Relaxed structures from a DFT study of one V atom on free-standing monolayer 1H-MoS2 with a 21.8° tilt boundary of pentagons and heptagons, with S-S bonds

They can include metastable forms and reference structures, such as a clean host or a free molecule. Learned potentials proposed many of the starting structures, and made any amorphous part.

A slab (Mo40S80V, net moment 3 μB), relaxed in r2SCAN+rVV10:
121
Lattice="16.932 0 0 0 20.971 0 0 0 17" pbc="T T F"
S 3.737 -0.001 6.903
S 12.341 -0.001 6.937
S 6.655 1.046 6.875
S 15.159 1.399 6.909
S 4.195 3.068 6.908
S 12.663 3.13 6.923
S 7.277 4.013 6.94
S 15.717 4.31 6.917
S 10.245 5.036 6.939
S 1.807 5.068 6.942
S 4.817 6.073 6.947
S 13.223 6.156 6.937
S 16.374 7.304 6.948
S 2.365 8.233 6.904
S 10.785 8.235 6.901
S 5.452 9.045 6.878
S 13.879 9.072 6.872
S 5.45 11.926 6.881
S 13.878 11.901 6.875
S 2.363 12.739 6.909
S 10.783 12.738 6.905
S 13.221 14.816 6.944
S 1.804 15.903 6.949
S 10.242 15.936 6.946
S 15.714 16.659 6.925
S 7.273 16.953 6.945
S 12.659 17.839 6.929
S 4.19 17.899 6.913
S 15.155 19.568 6.913
S 6.65 19.917 6.877
S 1.2 1.813 7.015
S 9.743 1.76 6.994
S 7.904 7.182 6.956
S 8.376 10.486 6.974
S 16.836 10.487 6.967
S 16.372 13.668 6.955
S 7.902 13.788 6.961
S 4.814 14.897 6.954
S 1.197 19.158 7.019
S 9.738 19.213 7
Mo 2.029 0 8.503
Mo 10.555 0.004 8.504
V 16.002 -0.001 8.507
Mo 4.811 1.418 8.501
Mo 13.368 1.504 8.503
Mo 7.931 2.293 8.499
Mo 16.329 2.651 8.501
Mo 2.417 3.322 8.498
Mo 10.879 3.312 8.498
Mo 5.438 4.367 8.496
Mo 13.875 4.506 8.497
Mo 8.471 5.416 8.494
Mo 0.034 5.584 8.495
Mo 2.99 6.444 8.493
Mo 11.401 6.459 8.493
Mo 6.084 7.4 8.492
Mo 14.526 7.46 8.492
Mo 0.606 8.729 8.492
Mo 9.043 8.676 8.492
Mo 3.741 9.336 8.491
Mo 12.171 9.339 8.492
Mo 6.483 10.485 8.492
Mo 14.928 10.485 8.493
Mo 3.74 11.634 8.494
Mo 12.17 11.631 8.494
Mo 0.604 12.242 8.496
Mo 9.041 12.293 8.496
Mo 14.524 13.51 8.498
Mo 6.082 13.569 8.497
Mo 2.987 14.526 8.5
Mo 11.398 14.512 8.5
Mo 0.031 15.386 8.503
Mo 8.468 15.553 8.501
Mo 13.871 16.465 8.504
Mo 5.435 16.602 8.502
Mo 2.413 17.65 8.504
Mo 10.876 17.662 8.504
Mo 16.327 18.319 8.506
Mo 7.926 18.671 8.504
Mo 13.364 19.467 8.506
Mo 4.808 19.551 8.503
S 1.2 1.816 9.987
S 9.743 1.765 10.006
S 1.808 5.072 10.049
S 4.817 6.077 10.04
S 7.903 7.184 10.029
S 16.374 7.306 10.037
S 8.375 10.484 10.012
S 16.836 10.484 10.02
S 16.372 13.663 10.044
S 7.902 13.784 10.035
S 4.814 14.892 10.047
S 1.198 19.159 9.991
S 9.737 19.213 10.008
S 3.738 0.002 10.103
S 12.34 0.002 10.072
S 6.656 1.048 10.126
S 15.158 1.404 10.099
S 4.195 3.073 10.089
S 12.662 3.136 10.075
S 7.277 4.017 10.053
S 15.717 4.316 10.077
S 10.244 5.041 10.051
S 13.223 6.16 10.051
S 2.365 8.235 10.08
S 10.785 8.237 10.083
S 5.451 9.045 10.105
S 13.878 9.071 10.113
S 5.45 11.922 10.108
S 13.877 11.896 10.116
S 2.364 12.733 10.084
S 10.783 12.732 10.087
S 13.22 14.81 10.058
S 1.805 15.899 10.056
S 10.242 15.932 10.057
S 15.714 16.655 10.085
S 7.273 16.95 10.06
S 12.658 17.837 10.081
S 4.191 17.898 10.094
S 15.155 19.568 10.102
S 6.651 19.919 10.128

A slab (Mo40S80V, net moment 1 μB), relaxed in r2SCAN+rVV10:
121
Lattice="16.932 0 0 0 20.971 0 0 0 17" pbc="T T F"
S 2.364 8.183 6.745
S 10.812 8.185 6.744
S 5.461 9.031 6.699
S 13.912 9.033 6.694
S 5.46 11.939 6.699
S 13.912 11.937 6.694
S 2.364 12.787 6.745
S 10.812 12.785 6.743
S 6.612 1.048 6.844
S 10.251 4.987 6.838
S 4.804 6.04 6.83
S 13.259 6.045 6.831
S 7.913 7.161 6.814
S 16.383 7.182 6.811
S 8.398 10.485 6.801
S 16.862 10.485 6.791
S 7.913 13.81 6.814
S 16.382 13.788 6.811
S 4.804 14.93 6.83
S 13.259 14.925 6.831
S 10.251 15.983 6.838
S 6.612 19.923 6.843
S 3.691 0 6.934
S 4.166 3.04 6.884
S 12.67 3.025 6.902
S 7.26 3.997 6.861
S 15.729 4.017 6.915
S 1.804 4.983 6.864
S 1.804 15.987 6.864
S 7.26 16.973 6.861
S 15.729 16.953 6.915
S 4.166 17.93 6.884
S 12.67 17.945 6.902
S 12.216 0 6.983
S 15.113 1.047 7.002
S 9.697 1.748 6.968
S 9.697 19.222 6.968
S 15.113 19.923 7.002
S 1.193 1.769 7.095
S 1.193 19.201 7.095
Mo 6.083 7.398 8.341
Mo 14.542 7.411 8.338
Mo 0.605 8.69 8.316
Mo 9.06 8.675 8.323
Mo 3.751 9.328 8.305
Mo 12.203 9.328 8.302
Mo 6.488 10.485 8.308
Mo 14.947 10.485 8.3
Mo 3.751 11.642 8.305
Mo 12.203 11.642 8.302
Mo 0.605 12.28 8.316
Mo 9.06 12.295 8.323
Mo 6.083 13.572 8.341
Mo 14.541 13.559 8.337
Mo 10.861 3.301 8.449
Mo 5.432 4.376 8.423
Mo 13.884 4.412 8.447
Mo 8.474 5.419 8.384
Mo 0.028 5.469 8.397
Mo 2.979 6.426 8.375
Mo 11.423 6.422 8.363
Mo 2.979 14.544 8.374
Mo 11.423 14.548 8.363
Mo 0.028 15.501 8.397
Mo 8.474 15.551 8.384
Mo 5.432 16.594 8.423
Mo 13.884 16.558 8.447
Mo 10.861 17.669 8.449
Mo 10.444 0 8.518
Mo 4.8 1.42 8.496
Mo 7.895 2.306 8.458
Mo 2.418 3.322 8.499
Mo 2.418 17.648 8.499
Mo 7.895 18.664 8.458
Mo 4.8 19.55 8.496
Mo 2.011 0 8.592
Mo 13.259 1.436 8.573
Mo 16.332 2.431 8.612
Mo 16.332 18.539 8.611
Mo 13.259 19.534 8.573
S 8.385 10.485 9.83
S 16.849 10.485 9.822
S 4.813 6.118 9.924
S 13.243 6.15 9.926
S 7.909 7.218 9.88
S 16.378 7.265 9.88
S 10.813 8.248 9.908
S 2.36 8.259 9.909
S 5.447 9.063 9.929
S 13.902 9.07 9.925
S 5.447 11.907 9.929
S 13.902 11.9 9.925
S 2.36 12.711 9.909
S 10.813 12.722 9.908
S 16.378 13.705 9.88
S 7.909 13.753 9.88
S 13.243 14.82 9.926
S 4.813 14.852 9.924
S 9.682 1.813 9.987
S 7.272 4.064 9.978
S 15.728 4.24 10.031
S 1.799 5.112 9.982
S 10.239 5.073 9.955
S 1.799 15.858 9.982
S 10.239 15.897 9.955
S 15.728 16.73 10.031
S 7.272 16.906 9.978
S 9.682 19.157 9.987
S 3.773 0 10.119
S 12.174 0 10.133
S 6.654 1.055 10.101
S 1.254 1.889 10.134
S 4.226 3.113 10.062
S 12.608 3.157 10.071
S 12.608 17.813 10.071
S 4.226 17.857 10.062
S 1.254 19.081 10.134
S 6.654 19.915 10.101
V 16.734 0 10.219
S 14.999 1.431 10.306
S 14.999 19.539 10.306

A slab (Mo40S80V, net moment 3 μB), relaxed in r2SCAN+rVV10:
121
Lattice="16.932 0 0 0 20.971 0 0 0 17" pbc="T T F"
S 3.709 0.089 6.913
S 6.702 1.04 6.875
S 15.332 1.261 6.94
S 4.305 3.128 6.906
S 12.773 3.073 6.931
S 7.359 4.019 6.949
S 15.814 4.238 6.937
S 10.324 5.016 6.947
S 1.885 5.143 6.937
S 13.3 6.105 6.947
S 10.83 8.205 6.911
S 2.398 8.271 6.911
S 13.911 9.03 6.884
S 5.479 9.07 6.891
S 5.425 11.949 6.889
S 13.841 11.856 6.883
S 10.74 12.709 6.913
S 2.333 12.767 6.92
S 13.145 14.76 6.944
S 10.168 15.921 6.946
S 15.625 16.572 6.904
S 7.188 16.957 6.939
S 12.568 17.787 6.918
S 4.064 17.957 6.915
S 15.038 19.454 6.904
S 6.585 19.913 6.878
S 12.359 20.964 6.932
S 9.805 1.779 6.986
S 1.346 2.008 6.968
S 4.885 6.112 6.955
S 7.959 7.192 6.969
S 16.42 7.279 6.959
S 8.377 10.488 6.986
S 16.835 10.469 6.977
S 16.325 13.625 6.956
S 7.849 13.797 6.966
S 4.747 14.931 6.955
S 1.724 15.96 6.961
S 9.679 19.242 7.008
S 1.007 19.373 7.049
Mo 10.569 0.04 8.499
Mo 1.973 0.221 8.499
Mo 13.487 1.438 8.499
Mo 4.865 1.462 8.5
Mo 7.994 2.277 8.5
Mo 16.494 2.573 8.5
Mo 10.966 3.288 8.501
Mo 2.533 3.432 8.501
Mo 5.529 4.408 8.502
Mo 13.968 4.449 8.502
Mo 8.547 5.418 8.503
Mo 0.103 5.565 8.503
Mo 11.475 6.424 8.503
Mo 3.053 6.494 8.504
Mo 6.138 7.431 8.504
Mo 14.577 7.424 8.504
Mo 0.632 8.724 8.504
Mo 9.089 8.679 8.504
Mo 12.199 9.301 8.505
Mo 3.761 9.366 8.505
Mo 6.484 10.512 8.504
Mo 14.927 10.459 8.504
Mo 12.137 11.593 8.504
Mo 3.723 11.662 8.504
Mo 0.579 12.231 8.503
Mo 9 12.297 8.503
Mo 14.473 13.471 8.502
Mo 6.03 13.602 8.502
Mo 11.326 14.483 8.502
Mo 2.928 14.57 8.501
Mo 16.895 15.346 8.5
Mo 8.396 15.562 8.501
Mo 13.785 16.408 8.5
Mo 5.339 16.644 8.5
Mo 10.799 17.649 8.5
Mo 2.278 17.755 8.499
Mo 16.226 18.209 8.498
Mo 7.854 18.658 8.499
Mo 13.279 19.404 8.498
Mo 4.729 19.596 8.499
V 16.089 20.696 8.498
S 1.007 19.373 9.947
S 9.805 1.777 10.014
S 1.345 2.006 10.031
S 7.96 7.191 10.038
S 16.42 7.277 10.049
S 8.377 10.488 10.022
S 16.836 10.47 10.031
S 16.325 13.627 10.048
S 7.849 13.799 10.038
S 4.747 14.933 10.048
S 1.724 15.962 10.039
S 9.678 19.242 9.991
S 3.708 0.088 10.085
S 6.703 1.039 10.125
S 15.332 1.258 10.058
S 4.305 3.126 10.096
S 12.773 3.07 10.07
S 7.359 4.017 10.054
S 15.814 4.235 10.067
S 10.324 5.014 10.058
S 1.885 5.14 10.069
S 4.886 6.11 10.051
S 13.3 6.103 10.059
S 10.83 8.204 10.098
S 2.398 8.27 10.097
S 13.912 9.03 10.125
S 5.48 9.07 10.117
S 13.841 11.858 10.124
S 5.425 11.951 10.118
S 10.74 12.711 10.093
S 2.333 12.769 10.085
S 13.145 14.763 10.058
S 10.168 15.923 10.056
S 15.625 16.574 10.095
S 7.187 16.959 10.061
S 12.569 17.789 10.081
S 4.064 17.959 10.083
S 15.038 19.454 10.092
S 6.584 19.912 10.12
S 12.36 20.963 10.066
